Relaxed structures from a DFT study of these cases:
- a 2-atom Rh cluster on α-cristobalite SiO2(101) with 4.9 F per nm²
- a single Rh adatom on α-cristobalite SiO2(101) with 4.9 F per nm²
- a 3-atom Rh cluster on α-cristobalite SiO2(101) with 4.9 F per nm²
- a 4-atom Rh cluster on α-cristobalite SiO2(101) with 4.9 F per nm²
- a 5-atom Rh cluster on α-cristobalite SiO2(101) with 4.9 F per nm²
- a 6-atom Rh cluster on α-cristobalite SiO2(101) with 4.9 F per nm²

They can include metastable forms and reference structures, such as a clean host or a free molecule. Learned potentials proposed many of the starting structures, and made any amorphous part.

A slab (F8H8O56Rh6Si32, net moment 6 μB), relaxed in rev-vdW-DF2 with the first 40 atoms held:
110
Lattice="12.8567 0 0 -2.0524 12.6918 0 0 0 26.7" pbc="T T F"
H 7.08 2.814 2
H 3.353 5.987 2
H -0.375 9.16 2
H 8.755 12.333 2
H 1.73 0.184 2.474
H 10.859 3.357 2.474
H 7.132 6.53 2.474
H 3.405 9.703 2.474
O 5.86 1.102 3.332
O 2.133 4.275 3.332
O 11.262 7.448 3.332
O 7.535 10.621 3.332
Si 6.589 2.542 3.355
Si 2.862 5.715 3.355
Si -0.866 8.888 3.355
Si 8.264 12.061 3.355
Si 2.254 0.294 3.843
O 9.267 0.518 3.774
Si 11.383 3.467 3.843
O 5.539 3.691 3.774
Si 7.656 6.64 3.843
O 1.812 6.864 3.774
Si 3.929 9.813 3.843
O 10.941 10.037 3.774
O 0 2.816 3.898
O 9.129 5.989 3.898
O 5.402 9.162 3.898
O 1.675 12.335 3.898
Si 5.232 0.017 4.345
O 2.383 1.84 4.29
Si 1.505 3.19 4.345
O 11.512 5.013 4.29
Si 10.634 6.363 4.345
O 7.785 8.186 4.29
Si 6.907 9.536 4.345
O 4.058 11.359 4.29
O 7.806 2.578 4.414
O 4.078 5.75 4.414
O 0.351 8.923 4.414
O 9.48 12.096 4.414
Si 9.103 1.715 4.863
O 10.414 2.677 4.894
Si 5.377 4.889 4.857
O 6.688 5.85 4.891
Si 1.651 8.059 4.869
O 2.963 9.017 4.896
Si 10.78 11.234 4.868
O -0.766 12.193 4.893
O 5.239 0.66 5.847
O 1.52 3.844 5.83
O 10.669 7.023 5.832
O 6.949 10.162 5.849
O 5.159 4.279 6.336
O 8.893 1.102 6.351
O 1.464 7.455 6.379
O 10.586 10.631 6.366
O 5.847 8.298 7.342
Si 4.799 0.333 7.384
O 0.458 2.021 7.412
Si 1.136 3.494 7.367
O 9.664 5.16 7.384
Si 10.241 6.672 7.353
Si 6.48 9.796 7.359
O 2.127 11.509 7.362
O 11.111 0.57 7.724
O 7.423 3.77 7.653
Si 9.609 1.175 7.812
Si 5.891 4.311 7.784
Si 2.157 7.56 7.848
O -0.095 10.102 7.82
Si -1.592 10.732 7.846
O 0.006 4.568 7.866
O 3.646 6.921 7.852
O 9.113 7.712 7.874
O 5.364 10.856 7.863
O 3.701 1.347 7.966
O 6.114 0.392 8.346
Si 12.57 0.931 8.346
O 9.73 2.708 8.342
O 2.456 3.645 8.288
Si 8.874 4.076 8.292
O 6.005 5.847 8.336
O 11.546 6.824 8.317
Si 5.165 7.217 8.336
Si 1.396 10.461 8.345
O 2.253 9.082 8.378
O 7.74 9.891 8.382
O -1.473 12.259 8.371
O 8.723 0.295 8.847
O 5.071 3.333 8.759
Si -0.139 5.844 8.841
Si 5.282 12.155 8.84
O 1.281 6.66 8.917
Si 8.996 8.995 8.866
O 10.354 9.867 8.875
Si 3.445 2.55 9.096
F 12.352 1.495 9.814
F 8.736 4.652 9.768
F 5.187 7.837 9.812
F 1.346 11.04 9.822
F 2.243 1.675 9.917
F -0.495 5.385 10.316
F 8.732 8.491 10.344
F 5.015 11.669 10.324
Rh 2.688 5.3 10.514
Rh 4.563 3.589 10.815
Rh 2.277 3.207 11.838
Rh 4.521 6.075 12.023
Rh 2.301 5.505 12.99
Rh 4.21 3.934 13.257
